Relaxed crystal structures

SmCuP2 (I4/mmm), relaxed in PBE:
{"group": "I4/mmm", "cell": {"a": 3.78, "c": 19.847}, "sites": [["Sm", "4e", 0, 0, 0.1159], ["Cu", "4d", 0, 0.5, 0.25], ["P", "4c", 0, 0.5, 0], ["P", "4e", 0, 0, 0.3244]]}

BaPdP2 (Cmcm), relaxed in PBE:
{"group": "Cmcm", "cell": {"a": 5.615, "b": 12.62, "c": 6.039}, "sites": [["Ba", "4c", 0, 0.3682, 0.25], ["Pd", "4a", 0, 0, 0], ["P", "8g", 0.1949, 0.1201, 0.25]]}

KBaIrP2 (Cmcm), relaxed in PBE:
{"group": "Cmcm", "cell": {"a": 6.602, "b": 13.723, "c": 5.735}, "sites": [["K", "4c", 0, 0.4299, 0.25], ["Ba", "4c", 0, 0.7913, 0.25], ["Ir", "4a", 0, 0, 0], ["P", "8g", 0.1742, 0.1148, 0.25]]}

KBaIrP2 (Cmcm), relaxed in PBE:
{"group": "Cmcm", "cell": {"a": 5.924, "b": 15.039, "c": 5.731}, "sites": [["Ba", "4c", 0, 0.4222, 0.25], ["K", "4c", 0, 0.7873, 0.25], ["Ir", "4a", 0, 0, 0], ["P", "8g", 0.1938, 0.1045, 0.25]]}

SrIr2P2 (P3121), relaxed in PBE:
{"group": "P3_121", "cell": {"a": 6.772, "c": 7.14}, "sites": [["Sr", "3a", 0.6011, 0, "1/3"], ["Ir", "3a", 0.1297, 0, "1/3"], ["Ir", "3b", 0.5099, 0, "5/6"], ["P", "6c", 0.3391, 0.1229, 0.6243]]}

CaIr2P2 (P3121), relaxed in PBE:
{"group": "P3_121", "cell": {"a": 6.659, "c": 7.093}, "sites": [["Ca", "3a", 0.6057, 0, "1/3"], ["Ir", "3a", 0.1363, 0, "1/3"], ["Ir", "3b", 0.5138, 0, "5/6"], ["P", "6c", 0.3396, 0.1165, 0.6235]]}

RbNaPtP2 (Cmcm), relaxed in PBE:
{"group": "Cmcm", "cell": {"a": 6.517, "b": 12.271, "c": 6.221}, "sites": [["Rb", "4c", 0, 0.4012, 0.25], ["Na", "4c", 0, 0.7892, 0.25], ["Pt", "4a", 0, 0, 0], ["P", "8g", 0.1686, 0.1213, 0.25]]}

NaIrPtP2 (P3121), relaxed in PBE:
{"group": "P3_121", "cell": {"a": 6.757, "c": 7.04}, "sites": [["Na", "3a", 0.6034, 0, "1/3"], ["Pt", "3a", 0.134, 0, "1/3"], ["Ir", "3b", 0.5099, 0, "5/6"], ["P", "6c", 0.3491, 0.1277, 0.6248]]}

NaIrPtP2 (P3121), relaxed in PBE:
{"group": "P3_121", "cell": {"a": 6.726, "c": 7.168}, "sites": [["Na", "3a", 0.6008, 0, "1/3"], ["Ir", "3a", 0.1357, 0, "1/3"], ["Pt", "3b", 0.5032, 0, "5/6"], ["P", "6c", 0.3304, 0.1152, 0.6186]]}
